Relaxed structures: P-3m1 La2O2Se(0001) on Fm-3m HfO2(110)

5 cells of La2O2Se(0001) on 4 of HfO2(110), with [1-100] along [1-10]; the film is strained by +1.0% and −1.1% in the plane and +0.1% along its normal. The learned potential PET-MAD placed the film on the substrate, for up to three pairs of terminations. DFT then relaxed up to 6 Å on each side of the interface, with the rest of the substrate held and the rest of the film rigid, and the same atoms of each slab alone.

The interface (44 Hf, 30 La, 118 O and 15 Se atoms), relaxed in r2SCAN+rVV10:
207
Lattice="-7.1247 0 0 -3.5624 -10.0759 0 0 0 53.76" pbc="T T F"
O -8.905 -8.864 7.134
O -5.343 -8.864 7.134
O -8.905 -6.252 7.131
O -5.343 -6.252 7.131
O -5.343 -3.826 7.134
O -1.781 -3.826 7.134
O -5.343 -1.214 7.131
O -1.781 -1.214 7.131
Hf -7.124 -5.042 7.389
Hf -3.561 -5.042 7.389
Hf -7.124 -0.004 7.389
Hf -3.561 -0.004 7.389
Hf -8.904 -7.559 8.786
Hf -5.342 -7.559 8.786
Hf -5.342 -2.521 8.786
Hf -1.779 -2.521 8.786
O -7.124 -8.814 8.958
O -3.561 -8.814 8.958
O -7.123 -6.313 8.957
O -3.56 -6.313 8.957
O -7.124 -3.776 8.958
O -3.561 -3.776 8.958
O -7.123 -1.275 8.957
O -3.56 -1.275 8.957
O -8.905 -8.813 10.738
O -5.343 -8.813 10.738
O -8.905 -6.293 10.738
O -5.343 -6.293 10.738
O -5.343 -3.775 10.738
O -1.78 -3.775 10.738
O -5.343 -1.255 10.738
O -1.781 -1.255 10.738
Hf -7.125 -5.038 10.81
Hf -3.563 -5.038 10.81
Hf -3.563 0 10.81
Hf -0.001 0 10.81
O -7.125 -8.816 12.524
O -3.562 -8.816 12.524
Hf -8.906 -7.557 12.524
Hf -5.343 -7.557 12.524
O -7.125 -6.297 12.524
O -3.562 -6.297 12.524
O -7.125 -3.779 12.524
O -3.562 -3.779 12.524
Hf -5.343 -2.519 12.524
Hf -1.781 -2.519 12.524
O -7.125 -1.259 12.524
O -3.562 -1.259 12.524
O -8.906 -8.816 14.305
O -5.343 -8.816 14.305
O -8.906 -6.297 14.305
O -5.343 -6.297 14.305
Hf -7.125 -5.038 14.305
Hf -3.562 -5.038 14.305
O -5.343 -3.779 14.305
O -1.781 -3.779 14.305
O -5.343 -1.259 14.305
O -1.781 -1.259 14.305
Hf -3.562 0 14.305
Hf 0 0 14.305
O -7.125 -8.816 16.086
O -3.562 -8.816 16.086
Hf -8.906 -7.557 16.086
Hf -5.343 -7.557 16.086
O -7.125 -6.297 16.086
O -3.562 -6.297 16.086
O -7.125 -3.779 16.086
O -3.562 -3.779 16.086
Hf -5.343 -2.519 16.086
Hf -1.781 -2.519 16.086
O -7.125 -1.259 16.086
O -3.562 -1.259 16.086
O -8.906 -8.816 17.867
O -5.343 -8.816 17.867
O -8.906 -6.297 17.867
O -5.343 -6.297 17.867
Hf -7.125 -5.038 17.867
Hf -3.562 -5.038 17.867
O -5.343 -3.779 17.867
O -1.781 -3.779 17.867
O -5.343 -1.259 17.867
O -1.781 -1.259 17.867
Hf -3.562 0 17.867
Hf 0 0 17.867
O -7.125 -8.816 19.648
O -3.562 -8.816 19.648
Hf -8.906 -7.557 19.648
Hf -5.343 -7.557 19.648
O -7.125 -6.297 19.648
O -3.562 -6.297 19.648
O -7.125 -3.779 19.648
O -3.562 -3.779 19.648
Hf -5.343 -2.519 19.648
Hf -1.781 -2.519 19.648
O -7.125 -1.259 19.648
O -3.562 -1.259 19.648
Hf -10.681 -10.062 21.377
Hf -7.125 -10.058 21.394
O -5.406 -8.632 21.413
O -8.941 -6.098 21.394
Hf -7.125 -5.017 21.422
Hf -3.558 -4.978 21.38
O -5.359 -1.049 21.385
O -8.838 -8.626 21.473
O -5.299 -6.114 21.486
O -5.362 -3.573 21.483
O -1.766 -3.589 21.469
O -1.76 -1.086 21.479
O -3.615 -8.958 23.118
O -7.163 -6.439 23.131
O -3.569 -3.941 23.225
O -3.603 -1.407 23.204
O -7.052 -8.931 23.283
Hf -8.885 -7.622 23.313
Hf -5.328 -7.599 23.3
O -3.503 -6.476 23.317
O -7.125 -3.895 23.276
O -7.082 -1.451 23.312
Hf -1.83 -2.563 23.353
Hf -5.295 -2.612 23.461
Hf -7.072 -0.071 24.844
Hf -7.113 -10.064 24.915
Hf -3.531 -5.216 24.906
Hf -7.084 -5.097 24.878
O -9.03 -8.822 24.956
O -5.453 -6.304 24.984
O -5.146 -8.802 25.079
O -8.758 -6.293 25.133
O -1.9 -3.774 25.096
O -1.866 -1.235 25.071
O -5.247 -3.846 25.16
O -5.246 -1.2 25.189
O -7.135 -9.239 26.825
O -3.624 -5.928 26.885
O -7.291 -4.73 26.937
O -0.176 -0.286 26.933
La -1.605 -2.493 27.214
O -3.806 -2.477 27.335
La -5.057 -8.47 27.439
La -8.648 -6.541 27.571
La -5.077 -4.346 27.788
La -5.086 -0.613 27.82
Se -9.814 -8.491 29.624
Se -6.235 -6.561 29.615
Se -2.597 -4.523 29.672
Se -6.376 -2.495 29.727
Se -2.596 -0.438 29.68
La -7.415 -8.544 31.723
La -3.857 -6.505 31.727
La -7.435 -4.515 31.742
La -3.844 -2.48 31.722
La -0.317 -0.46 31.74
O -5.059 -8.531 32.361
O -8.621 -6.516 32.361
O -5.059 -4.5 32.361
O -1.497 -2.485 32.361
O -5.059 -0.47 32.361
O -7.415 -8.531 34.133
O -3.853 -6.516 34.133
O -7.415 -4.501 34.133
O -3.853 -2.486 34.133
O -0.29 -0.471 34.133
La -5.046 -8.53 34.764
La -8.609 -6.515 34.764
La -5.046 -4.5 34.764
La -1.484 -2.485 34.764
La -5.046 -0.469 34.764
Se -9.796 -8.531 36.828
Se -6.234 -6.516 36.828
Se -2.671 -4.501 36.828
Se -6.234 -2.486 36.828
Se -2.671 -0.471 36.828
La -7.425 -8.531 38.891
La -3.863 -6.516 38.891
La -7.425 -4.501 38.891
La -3.863 -2.486 38.891
La -0.3 -0.47 38.891
O -5.059 -8.531 39.522
O -8.621 -6.516 39.522
O -5.059 -4.5 39.522
O -1.497 -2.485 39.522
O -5.059 -0.47 39.522
O -7.415 -8.531 41.294
O -3.853 -6.516 41.294
O -7.415 -4.501 41.294
O -3.853 -2.486 41.294
O -0.29 -0.471 41.294
La -5.046 -8.53 41.925
La -8.609 -6.515 41.925
La -5.046 -4.5 41.925
La -1.484 -2.485 41.925
La -5.046 -0.469 41.925
Se -9.799 -8.528 44
Se -6.237 -6.513 44
Se -2.674 -4.498 44
Se -6.237 -2.482 44
Se -2.674 -0.467 44
La -7.431 -8.53 46.08
La -3.869 -6.515 46.08
La -7.431 -4.499 46.08
La -3.869 -2.484 46.08
La -0.307 -0.469 46.08
O -5.057 -8.531 46.625
O -8.619 -6.515 46.625
O -5.057 -4.5 46.625
O -1.495 -2.485 46.625
O -5.057 -0.47 46.625

The strained slab of P-3m1 La2O2Se(0001) alone (30 La, 30 O and 15 Se atoms), relaxed in r2SCAN+rVV10:
75
Lattice="-7.1247 0 0 -3.5624 -10.0759 0 0 0 33.6" pbc="T T F"
O -7.415 -8.52 7.023
O -3.853 -6.506 7.023
O -7.413 -4.492 7.023
O -3.848 -2.476 7.023
O -0.287 -0.459 7.023
La -5.032 -8.518 7.58
La -8.594 -6.504 7.58
La -5.033 -4.489 7.581
La -1.472 -2.474 7.58
La -5.034 -0.457 7.581
Se -9.79 -8.519 9.639
Se -6.228 -6.504 9.639
Se -2.665 -4.489 9.639
Se -6.228 -2.474 9.639
Se -2.666 -0.459 9.639
La -7.421 -8.519 11.7
La -3.859 -6.504 11.7
La -7.421 -4.489 11.7
La -3.859 -2.473 11.7
La -0.296 -0.458 11.7
O -5.058 -8.518 12.334
O -8.62 -6.503 12.334
O -5.058 -4.488 12.334
O -1.495 -2.473 12.334
O -5.058 -0.458 12.334
O -7.414 -8.519 14.105
O -3.851 -6.504 14.105
O -7.414 -4.489 14.105
O -3.851 -2.473 14.105
O -0.289 -0.458 14.105
La -5.045 -8.518 14.737
La -8.607 -6.503 14.737
La -5.045 -4.487 14.737
La -1.482 -2.472 14.737
La -5.045 -0.457 14.737
Se -9.795 -8.519 16.8
Se -6.232 -6.504 16.8
Se -2.67 -4.489 16.8
Se -6.232 -2.474 16.8
Se -2.67 -0.458 16.8
La -7.424 -8.519 18.864
La -3.861 -6.503 18.864
La -7.424 -4.488 18.864
La -3.861 -2.473 18.864
La -0.299 -0.458 18.864
O -5.058 -8.518 19.495
O -8.62 -6.503 19.495
O -5.058 -4.488 19.495
O -1.495 -2.473 19.495
O -5.058 -0.458 19.495
O -7.414 -8.519 21.266
O -3.851 -6.504 21.266
O -7.414 -4.489 21.266
O -3.851 -2.473 21.266
O -0.289 -0.458 21.266
La -5.045 -8.518 21.898
La -8.607 -6.503 21.898
La -5.045 -4.487 21.898
La -1.482 -2.472 21.898
La -5.045 -0.457 21.898
Se -9.798 -8.516 23.972
Se -6.235 -6.5 23.972
Se -2.673 -4.485 23.972
Se -6.235 -2.47 23.972
Se -2.673 -0.455 23.972
La -7.43 -8.517 26.053
La -3.868 -6.502 26.053
La -7.43 -4.487 26.053
La -3.868 -2.472 26.053
La -0.305 -0.457 26.053
O -5.056 -8.518 26.598
O -8.618 -6.503 26.598
O -5.056 -4.488 26.598
O -1.493 -2.473 26.598
O -5.056 -0.457 26.598
